Relaxed structures: In0.4375Ga0.5625As/In0.5625Al0.4375P on In0.375Ga0.625As(001)

Each layer is strained to the substrate's lattice, and an alloy is one quasirandom cell.

A superlattice of the two layers (Al11As24Ga14In23P24), relaxed in r2SCAN:
96
Lattice="8.2222 0 0 0 8.2222 0 0 0 34.2859" pbc="T T T"
Ga 4.146 4.143 0.743
In 8.187 8.186 0.718
In 8.187 4.144 0.756
Ga 4.146 8.19 0.789
As 2.162 4.193 2.168
As 2.133 8.141 2.192
As 6.056 4.126 2.277
As 6.089 8.211 2.3
Ga 2.107 6.152 3.63
In 2.098 2.07 3.684
Ga 6.111 2.073 3.663
Ga 6.12 6.154 3.671
As 0.007 6.085 4.971
As 8.106 2.15 5.085
As 4.108 6.168 5.099
As 4.22 2.05 5.214
Ga 4.138 4.145 6.525
Ga 8.181 4.155 6.504
Ga 4.149 8.183 6.536
In 8.189 8.191 6.532
As 2.057 4.114 7.845
As 2.167 0.003 7.94
As 6.15 4.218 7.96
As 6.059 8.12 8.054
In 2.126 2.084 9.497
In 6.113 2.081 9.501
In 2.113 6.143 9.495
Ga 6.112 6.146 9.494
As 8.117 6.171 10.877
As 0.01 2.047 10.994
As 4.221 6.142 11.08
As 4.119 2.072 11.199
Ga 4.155 4.143 12.547
In 8.188 4.147 12.507
Ga 4.152 8.184 12.513
In 8.187 8.182 12.534
As 2.148 4.222 13.945
As 2.171 8.108 13.953
As 6.054 0.005 14.07
As 6.082 4.104 14.063
In 2.114 2.059 15.417
Ga 2.12 6.158 15.436
Ga 6.112 6.16 15.43
Ga 6.102 2.061 15.47
As 8.217 6.184 16.719
As 8.135 2.029 16.829
As 4.129 6.08 16.894
As 4.192 2.139 17.006
In 8.189 4.144 18.342
Al 4.144 4.144 18.415
In 8.185 8.179 18.415
In 4.142 8.184 18.458
P 2.139 4.21 19.711
P 6.083 4.128 19.822
P 2.041 8.126 19.89
P 6.176 8.213 19.999
In 2.064 2.113 21.189
Al 6.156 2.111 21.171
Al 2.064 6.111 21.15
Al 6.156 6.117 21.178
P 0.002 6.046 22.425
P 4.107 6.06 22.442
P 8.103 2.166 22.542
P 4.229 2.157 22.559
Al 4.142 4.145 23.872
Al 8.189 4.143 23.867
In 4.145 8.184 23.879
In 8.182 8.182 23.877
P 2.053 4.113 25.089
P 6.168 4.23 25.205
P 2.059 0.004 25.304
P 6.155 8.117 25.421
In 2.069 2.124 26.694
In 6.155 2.122 26.697
In 2.067 6.105 26.692
Al 6.157 6.111 26.694
P 8.11 6.134 28.046
P 4.225 6.035 28.099
P 0.002 2.077 28.164
P 4.111 2.178 28.217
In 4.145 8.184 29.511
Al 4.143 4.144 29.564
In 8.183 4.144 29.625
In 8.18 8.181 29.568
P 2.181 4.232 30.923
P 6.03 4.109 31.042
P 2.078 8.105 30.977
P 6.132 0.004 31.096
In 2.119 2.068 32.307
Al 6.108 2.066 32.346
Al 2.115 6.157 32.325
Al 6.116 6.159 32.318
P 8.215 6.146 33.477
P 8.128 2.071 33.585
P 4.133 6.178 33.695
P 4.207 2.046 33.802
